Relaxed point defects in Mo10Ti11Al59 (P2/m)

Each is one defect in a periodic cell, named by the atoms that it adds and removes. Nearby atoms may have rearranged, and its site needn't be the most stable one. Unless it was free, the lattice is the bulk crystal's, which may come from another functional.

One Mo vacancy (Al59Mo9Ti11), relaxed in r2SCAN:
79
Lattice="0.0111 0 -12.0279 -12.0223 0 -12.0273 12.0223 8.4144 12.0273" pbc="T T T"
Ti -10.799 0 -21.632
Al -9.608 0 -19.247
Al -7.811 2.104 -18.651
Ti -8.421 0 -16.839
Al -6.604 2.107 -16.234
Al -10.824 0 -15.604
Mo -4.792 0 -15.616
Al -4.79 4.207 -15.622
Al -2.986 2.096 -15.015
Al -7.201 0 -14.436
Al -5.398 2.099 -13.821
Mo -9.543 0 -13.27
Al -3.569 0 -13.204
Mo -3.6 4.207 -13.217
Al -1.773 2.047 -12.605
Al -7.815 2.103 -12.637
Al -1.773 6.367 -12.605
Ti -6.006 0 -12.028
Al -4.196 2.103 -11.418
Al -8.442 0 -10.851
Mo -2.468 0 -10.785
Al -2.381 4.207 -10.825
Al -0.59 2.047 -10.249
Al -6.613 2.099 -10.234
Al -0.59 6.367 -10.249
Al -4.81 0 -9.619
Ti -4.803 4.207 -9.622
Al 1.206 4.207 -9.646
Al -9.025 2.096 -9.04
Al -2.992 2.101 -9.021
Al -2.992 6.314 -9.021
Al -1.188 0 -8.451
Mo -7.219 0 -8.439
Mo -1.183 4.207 -8.416
Al -5.407 2.107 -7.821
Al 0.609 2.098 -7.828
Al 0.609 6.317 -7.828
Ti -3.59 0 -7.217
Al -3.59 4.207 -7.22
Ti 2.405 4.207 -7.224
Al -1.792 2.1 -6.613
Al -1.792 6.314 -6.613
Al 4.211 6.311 -6.624
Al -6.011 0 -6.014
Mo 0.006 0 -6.014
Al 0.006 4.207 -6.014
Al -4.2 2.104 -5.404
Al 1.803 2.1 -5.415
Al 1.803 6.314 -5.415
Al -2.403 0 -4.808
Ti -2.394 4.207 -4.804
Al 3.601 4.207 -4.807
Al -0.598 2.098 -4.2
Al -0.598 6.317 -4.2
Al 5.418 6.308 -4.207
Mo 1.194 4.207 -3.612
Al 3.003 2.101 -3.006
Al 3.003 6.314 -3.006
Al 9.037 6.318 -2.988
Ti -1.213 0 -2.423
Al -1.195 4.207 -2.381
Ti 4.814 4.207 -2.406
Al 0.601 2.047 -1.778
Al 6.625 6.316 -1.794
Al 0.601 6.367 -1.778
Al 2.392 4.207 -1.203
Al 4.207 6.311 -0.61
Ti 0 4.207 0
Al 6.017 4.207 0
Al 1.784 2.047 0.577
Al 7.826 6.311 0.609
Al 1.784 6.367 0.577
Mo 3.611 4.207 1.189
Al 5.409 6.316 1.793
Al 2.997 6.318 2.987
Al 4.801 4.207 3.594
Al 6.615 6.308 4.206
Ti 6.011 4.207 6.014
Al 7.822 6.311 6.623
